Relaxed structures: P63/mmc Ti2AlC(0001) on P42/nmc HfO2(101)

8 cells of Ti2AlC(0001) on 3 of HfO2(101), with [11-20] along [10-1]; the film is strained by +2.6% and +1.1% in the plane and −0.9% along its normal. The learned potential PET-MAD placed the film on the substrate, for up to three pairs of terminations. DFT then relaxed up to 6 Å on each side of the interface, with the rest of the substrate held and the rest of the film rigid, and the same atoms of each slab alone.

The interface (16 Al, 16 C, 42 Hf, 84 O and 32 Ti atoms), relaxed in r2SCAN+rVV10:
190
Lattice="0 6.265 0 -10.6927 0 0 0 0 46.08" pbc="T T F"
O -8.926 5.683 6.842
O -5.362 5.683 6.842
O -1.798 5.683 6.842
O -7.128 2.238 7.045
O -3.564 2.238 7.045
O 0 2.238 7.045
Hf -8.917 1.302 7.676
Hf -5.352 1.302 7.676
Hf -1.788 1.302 7.676
Hf -10.681 4.524 7.773
Hf -7.116 4.524 7.773
Hf -3.552 4.524 7.773
O -8.907 3.644 8.357
O -5.343 3.644 8.357
O -1.778 3.644 8.357
O -7.134 0.114 8.602
O -3.57 0.114 8.602
O -0.006 0.114 8.602
O -8.915 1.509 9.744
O -5.35 1.509 9.744
O -1.786 1.509 9.744
O -10.691 4.261 10.007
O -7.126 4.261 10.007
O -3.562 4.261 10.007
Hf -10.692 0.277 10.646
Hf -7.127 0.277 10.646
Hf -3.563 0.277 10.646
Hf -8.911 3.38 10.602
Hf -5.347 3.38 10.602
Hf -1.783 3.38 10.602
O -8.91 5.679 11.23
O -5.346 5.679 11.23
O -1.782 5.679 11.23
O -7.128 2.149 11.497
O -3.564 2.149 11.497
O 0 2.149 11.497
O -8.911 3.565 12.687
O -5.346 3.565 12.687
O -1.782 3.565 12.687
O -7.128 0.022 12.971
O -3.564 0.022 12.971
O 0 0.022 12.971
Hf -7.128 2.3 13.562
Hf -3.564 2.3 13.562
Hf 0 2.3 13.562
Hf -8.911 5.433 13.562
Hf -5.346 5.433 13.562
Hf -1.782 5.433 13.562
O -8.911 1.446 14.152
O -5.346 1.446 14.152
O -1.782 1.446 14.152
O -7.128 4.168 14.436
O -3.564 4.168 14.436
O 0 4.168 14.436
O -8.911 5.593 15.618
O -5.346 5.593 15.618
O -1.782 5.593 15.618
O -7.128 2.05 15.902
O -3.564 2.05 15.902
O 0 2.05 15.902
Hf -8.911 1.196 16.493
Hf -5.346 1.196 16.493
Hf -1.782 1.196 16.493
Hf -7.128 4.328 16.493
Hf -3.564 4.328 16.493
Hf 0 4.328 16.493
O -8.911 3.474 17.083
O -5.346 3.474 17.083
O -1.782 3.474 17.083
O -7.128 6.196 17.368
O -3.564 6.196 17.368
O 0 6.196 17.368
O -8.911 1.356 18.549
O -5.346 1.356 18.549
O -1.782 1.356 18.549
O -7.128 4.077 18.833
O -3.564 4.077 18.833
O 0 4.077 18.833
Hf -7.128 0.091 19.424
Hf -3.564 0.091 19.424
Hf 0 0.091 19.424
Hf -8.911 3.223 19.424
Hf -5.346 3.223 19.424
Hf -1.782 3.223 19.424
O -8.911 5.502 20.015
O -5.346 5.502 20.015
O -1.782 5.502 20.015
O -7.128 1.959 20.299
O -3.564 1.959 20.299
O 0 1.959 20.299
O -8.919 3.385 21.481
O -5.314 3.381 21.471
O -1.81 3.397 21.493
O -0.002 6.069 21.73
O -7.098 6.107 21.759
O -3.593 6.114 21.84
Hf -10.678 2.125 22.328
Hf -7.148 2.127 22.34
Hf -8.883 5.272 22.321
Hf -3.564 2.085 22.375
Hf -5.371 5.21 22.445
Hf -1.795 5.268 22.385
O -8.926 1.212 22.887
O -1.713 1.218 22.908
O -5.389 1.354 23.048
O -7.085 3.967 23.198
O -0.025 4.033 23.204
O -3.606 3.946 23.293
O -8.807 5.348 24.413
O -5.54 5.521 24.481
O -1.877 5.322 24.572
O -3.426 1.703 24.731
O -10.588 2.023 24.768
O -7.362 2.025 24.847
Hf -10.672 4.178 25.228
Hf -5.488 1.161 25.345
Hf -3.397 3.826 25.348
Hf -7.074 4.231 25.336
Hf -8.958 0.894 25.382
Hf -1.585 0.949 25.417
O -5.315 3.197 25.607
O -10.641 6.038 26.088
O -1.584 3.321 26.411
O -9.094 3.895 26.467
O -7.091 6.169 26.494
O -4.066 4.983 26.838
Ti -5.149 3.229 27.959
Ti -5.077 0.016 28.096
Ti -10.502 0.157 28.086
Ti -7.756 1.568 28.107
Ti -2.418 1.713 28.135
Ti -10.387 3.132 28.097
Ti -7.82 4.738 28.107
Ti -2.497 4.825 28.126
C -0.63 4.774 29.15
C -8.68 0.058 29.209
C -3.327 0.106 29.234
C -5.989 1.623 29.207
C -8.656 3.161 29.233
C -3.355 3.253 29.209
C -6.016 4.75 29.206
C -0.661 1.661 29.257
Ti -4.231 1.661 30.334
Ti -6.881 3.187 30.332
Ti -9.577 4.766 30.336
Ti -6.884 0.055 30.355
Ti -1.542 0.074 30.352
Ti -9.562 1.636 30.368
Ti -1.538 3.236 30.351
Ti -4.241 4.774 30.364
Al -10.448 0.077 32.599
Al -5.102 0.077 32.599
Al -7.775 1.643 32.599
Al -2.429 1.643 32.599
Al -10.448 3.21 32.599
Al -5.102 3.21 32.599
Al -7.775 4.776 32.599
Al -2.429 4.776 32.599
Ti -6.888 0.075 34.826
Ti -1.542 0.075 34.826
Ti -9.561 1.641 34.826
Ti -4.215 1.641 34.826
Ti -6.888 3.208 34.826
Ti -1.542 3.208 34.826
Ti -9.561 4.774 34.826
Ti -4.215 4.774 34.826
C -8.671 0.075 35.959
C -3.325 0.075 35.959
C -5.998 1.641 35.959
C -0.651 1.641 35.959
C -8.671 3.208 35.959
C -3.325 3.208 35.959
C -5.998 4.774 35.959
C -0.651 4.774 35.959
Ti -10.454 0.075 37.106
Ti -5.108 0.075 37.106
Ti -7.781 1.641 37.106
Ti -2.435 1.641 37.106
Ti -10.454 3.208 37.106
Ti -5.108 3.208 37.106
Ti -7.781 4.774 37.106
Ti -2.435 4.774 37.106
Al -6.889 0.076 39.318
Al -1.543 0.076 39.318
Al -9.562 1.642 39.318
Al -4.216 1.642 39.318
Al -6.889 3.208 39.318
Al -1.543 3.208 39.318
Al -9.562 4.774 39.318
Al -4.216 4.774 39.318

The strained slab of P63/mmc Ti2AlC(0001) alone (16 Al, 16 C and 32 Ti atoms), relaxed in r2SCAN+rVV10:
64
Lattice="0 6.265 0 -10.6927 0 0 0 0 25.6" pbc="T T F"
Ti -10.609 0.371 7.18
Ti -5.262 0.371 7.18
Ti -7.936 1.937 7.18
Ti -2.589 1.937 7.18
Ti -10.609 3.503 7.18
Ti -5.262 3.503 7.18
Ti -7.936 5.069 7.18
Ti -2.589 5.069 7.18
C -8.825 0.37 8.263
C -3.479 0.37 8.263
C -6.152 1.937 8.263
C -0.805 1.937 8.263
C -8.825 3.503 8.263
C -3.479 3.503 8.263
C -6.152 5.069 8.263
C -0.805 5.069 8.263
Ti -7.042 0.371 9.433
Ti -1.696 0.371 9.433
Ti -9.715 1.937 9.433
Ti -4.369 1.937 9.433
Ti -7.042 3.503 9.433
Ti -1.696 3.503 9.433
Ti -9.715 5.069 9.433
Ti -4.369 5.069 9.433
Al -10.6 0.371 11.681
Al -5.254 0.371 11.681
Al -7.927 1.938 11.681
Al -2.58 1.938 11.681
Al -10.6 3.504 11.681
Al -5.254 3.504 11.681
Al -7.927 5.07 11.681
Al -2.58 5.07 11.681
Ti -7.04 0.369 13.908
Ti -1.693 0.369 13.908
Ti -9.713 1.935 13.908
Ti -4.367 1.935 13.908
Ti -7.04 3.502 13.908
Ti -1.693 3.502 13.908
Ti -9.713 5.068 13.908
Ti -4.367 5.068 13.908
C -8.822 0.369 15.041
C -3.476 0.369 15.041
C -6.149 1.935 15.041
C -0.803 1.935 15.041
C -8.822 3.502 15.041
C -3.476 3.502 15.041
C -6.149 5.068 15.041
C -0.803 5.068 15.041
Ti -10.606 0.369 16.188
Ti -5.26 0.369 16.188
Ti -7.933 1.935 16.188
Ti -2.586 1.935 16.188
Ti -10.606 3.502 16.188
Ti -5.26 3.502 16.188
Ti -7.933 5.068 16.188
Ti -2.586 5.068 16.188
Al -7.041 0.37 18.4
Al -1.695 0.37 18.4
Al -9.714 1.936 18.4
Al -4.368 1.936 18.4
Al -7.041 3.502 18.4
Al -1.695 3.502 18.4
Al -9.714 5.069 18.4
Al -4.368 5.069 18.4

The interface (16 Al, 16 C, 42 Hf, 84 O and 32 Ti atoms), relaxed in r2SCAN+rVV10:
190
Lattice="0 6.265 0 -10.6927 0 0 0 0 46.08" pbc="T T F"
O -8.926 5.683 6.778
O -5.362 5.683 6.778
O -1.798 5.683 6.778
O -7.128 2.238 6.981
O -3.564 2.238 6.981
O 0 2.238 6.981
Hf -8.917 1.302 7.612
Hf -5.352 1.302 7.612
Hf -1.788 1.302 7.612
Hf -10.681 4.524 7.709
Hf -7.116 4.524 7.709
Hf -3.552 4.524 7.709
O -8.907 3.644 8.293
O -5.343 3.644 8.293
O -1.778 3.644 8.293
O -7.134 0.114 8.538
O -3.57 0.114 8.538
O -0.006 0.114 8.538
O -8.915 1.509 9.68
O -5.35 1.509 9.68
O -1.786 1.509 9.68
O -10.691 4.261 9.943
O -7.126 4.261 9.943
O -3.562 4.261 9.943
Hf -8.911 3.38 10.538
Hf -5.347 3.38 10.538
Hf -1.783 3.38 10.538
Hf -10.692 0.277 10.582
Hf -7.127 0.277 10.582
Hf -3.563 0.277 10.582
O -8.91 5.679 11.165
O -5.346 5.679 11.165
O -1.782 5.679 11.165
O -7.128 2.149 11.433
O -3.564 2.149 11.433
O 0 2.149 11.433
O -8.911 3.565 12.622
O -5.346 3.565 12.622
O -1.782 3.565 12.622
O -7.128 0.022 12.907
O -3.564 0.022 12.907
O 0 0.022 12.907
Hf -7.128 2.3 13.497
Hf -3.564 2.3 13.497
Hf 0 2.3 13.497
Hf -8.911 5.433 13.497
Hf -5.346 5.433 13.497
Hf -1.782 5.433 13.497
O -8.911 1.446 14.088
O -5.346 1.446 14.088
O -1.782 1.446 14.088
O -7.128 4.168 14.372
O -3.564 4.168 14.372
O 0 4.168 14.372
O -8.911 5.593 15.554
O -5.346 5.593 15.554
O -1.782 5.593 15.554
O -7.128 2.05 15.838
O -3.564 2.05 15.838
O 0 2.05 15.838
Hf -8.911 1.196 16.429
Hf -5.346 1.196 16.429
Hf -1.782 1.196 16.429
Hf -7.128 4.328 16.429
Hf -3.564 4.328 16.429
Hf 0 4.328 16.429
O -8.911 3.474 17.019
O -5.346 3.474 17.019
O -1.782 3.474 17.019
O -7.128 6.196 17.303
O -3.564 6.196 17.303
O 0 6.196 17.303
O -8.911 1.356 18.485
O -5.346 1.356 18.485
O -1.782 1.356 18.485
O -7.128 4.077 18.769
O -3.564 4.077 18.769
O 0 4.077 18.769
Hf -7.128 0.091 19.36
Hf -3.564 0.091 19.36
Hf 0 0.091 19.36
Hf -8.911 3.223 19.36
Hf -5.346 3.223 19.36
Hf -1.782 3.223 19.36
O -8.911 5.502 19.951
O -5.346 5.502 19.951
O -1.782 5.502 19.951
O -7.128 1.959 20.235
O -3.564 1.959 20.235
O 0 1.959 20.235
O -8.924 3.336 21.423
O -5.263 3.413 21.404
O -1.77 3.415 21.427
O -10.66 6.041 21.728
O -3.62 6.077 21.688
O -7.145 6.16 21.683
Hf -0.054 2.048 22.295
Hf -7.146 2.137 22.309
Hf -3.571 2.162 22.283
Hf -8.875 5.191 22.271
Hf -5.399 5.275 22.286
Hf -1.828 5.294 22.314
O -1.824 1.169 22.626
O -5.351 1.391 22.936
O -8.92 1.207 22.978
O -7.082 4.022 23.044
O -10.66 3.903 23.225
O -3.497 4.043 23.24
O -5.638 5.647 24.298
O -8.807 5.245 24.377
O -1.692 5.387 24.506
O -0.17 1.641 24.565
O -3.39 1.782 24.639
O -7.285 2.106 24.658
Hf -8.936 0.995 25.137
Hf -10.601 4.118 25.218
Hf -6.964 4.362 25.185
Hf -5.415 1.226 25.286
O -5.254 3.313 25.272
Hf -3.395 4.027 25.28
Hf -1.818 0.91 25.481
O -7.17 0.121 26.206
O -9.395 2.825 26.237
O -1.6 3.383 26.169
O -3.876 5.757 26.2
O -10.195 5.82 26.305
Al -7.016 0.489 28.03
Al -1.817 3.458 28.049
Al -4.227 5.582 28.032
Al -4.422 2.183 28.069
Al -9.37 2.493 28.07
Al -6.846 3.838 28.13
Al -9.907 5.791 28.11
Al -1.729 0.728 28.256
Ti -8.758 0.779 30.212
Ti -3.472 3.86 30.243
Ti -3.454 0.751 30.336
Ti -6.114 2.3 30.306
Ti -0.744 2.304 30.271
Ti -8.766 3.935 30.257
Ti -6.087 5.446 30.273
Ti -0.804 5.416 30.273
C -10.56 0.74 31.388
C -5.227 0.743 31.449
C -7.9 2.331 31.405
C -2.544 2.317 31.42
C -10.56 3.883 31.398
C -5.223 3.869 31.419
C -2.562 5.428 31.418
C -7.883 5.469 31.396
Ti -1.648 0.741 32.539
Ti -7.013 0.752 32.545
Ti -9.673 2.313 32.521
Ti -7.007 3.891 32.54
Ti -1.657 3.875 32.536
Ti -9.672 5.457 32.518
Ti -4.325 2.32 32.559
Ti -4.331 5.428 32.557
Al -8.793 0.747 34.801
Al -3.447 0.747 34.801
Al -6.12 2.313 34.801
Al -0.774 2.313 34.801
Al -8.793 3.879 34.801
Al -3.447 3.879 34.801
Al -6.12 5.445 34.801
Al -0.774 5.445 34.801
Ti -7.008 0.746 37.038
Ti -1.661 0.746 37.038
Ti -9.681 2.312 37.038
Ti -4.334 2.312 37.038
Ti -7.008 3.878 37.038
Ti -1.661 3.878 37.038
Ti -9.681 5.444 37.038
Ti -4.334 5.444 37.038
C -10.57 0.746 38.177
C -5.224 0.746 38.177
C -7.897 2.312 38.177
C -2.551 2.312 38.177
C -10.57 3.879 38.177
C -5.224 3.879 38.177
C -7.897 5.445 38.177
C -2.551 5.445 38.177
Ti -8.788 0.745 39.289
Ti -3.442 0.745 39.289
Ti -6.115 2.311 39.289
Ti -0.769 2.311 39.289
Ti -8.788 3.878 39.289
Ti -3.442 3.878 39.289
Ti -6.115 5.444 39.289
Ti -0.769 5.444 39.289

The strained slab of P63/mmc Ti2AlC(0001) alone (16 Al, 16 C and 32 Ti atoms), relaxed in r2SCAN+rVV10:
64
Lattice="0 6.265 0 -10.6927 0 0 0 0 25.6" pbc="T T F"
Al -7.023 0.823 7.183
Al -1.677 0.823 7.183
Al -9.697 2.39 7.183
Al -4.35 2.39 7.183
Al -7.023 3.956 7.183
Al -1.677 3.956 7.183
Al -9.696 5.523 7.183
Al -4.35 5.523 7.183
Ti -8.815 0.823 9.383
Ti -3.469 0.823 9.383
Ti -6.142 2.389 9.383
Ti -0.796 2.389 9.383
Ti -8.816 3.956 9.383
Ti -3.469 3.956 9.383
Ti -6.142 5.522 9.383
Ti -0.796 5.522 9.383
C -10.597 0.823 10.534
C -5.25 0.823 10.534
C -7.924 2.389 10.534
C -2.577 2.389 10.534
C -10.597 3.955 10.534
C -5.25 3.955 10.534
C -7.924 5.522 10.534
C -2.577 5.522 10.534
Ti -7.032 0.823 11.652
Ti -1.686 0.823 11.652
Ti -9.706 2.389 11.652
Ti -4.359 2.389 11.651
Ti -7.032 3.955 11.652
Ti -1.686 3.955 11.652
Ti -9.706 5.521 11.652
Ti -4.359 5.522 11.652
Al -8.823 0.822 13.915
Al -3.477 0.822 13.915
Al -6.15 2.388 13.915
Al -0.803 2.388 13.915
Al -8.823 3.955 13.915
Al -3.477 3.955 13.915
Al -6.15 5.521 13.915
Al -0.803 5.521 13.915
Ti -7.037 0.821 16.153
Ti -1.691 0.821 16.153
Ti -9.71 2.387 16.153
Ti -4.364 2.387 16.153
Ti -7.037 3.954 16.153
Ti -1.691 3.954 16.153
Ti -9.71 5.52 16.153
Ti -4.364 5.52 16.153
C -10.6 0.822 17.292
C -5.253 0.822 17.292
C -7.927 2.388 17.292
C -2.58 2.388 17.292
C -10.6 3.954 17.292
C -5.253 3.954 17.292
C -7.927 5.52 17.292
C -2.58 5.52 17.292
Ti -8.818 0.821 18.403
Ti -3.471 0.821 18.403
Ti -6.145 2.387 18.403
Ti -0.798 2.387 18.403
Ti -8.818 3.953 18.403
Ti -3.471 3.953 18.403
Ti -6.145 5.519 18.403
Ti -0.798 5.519 18.403
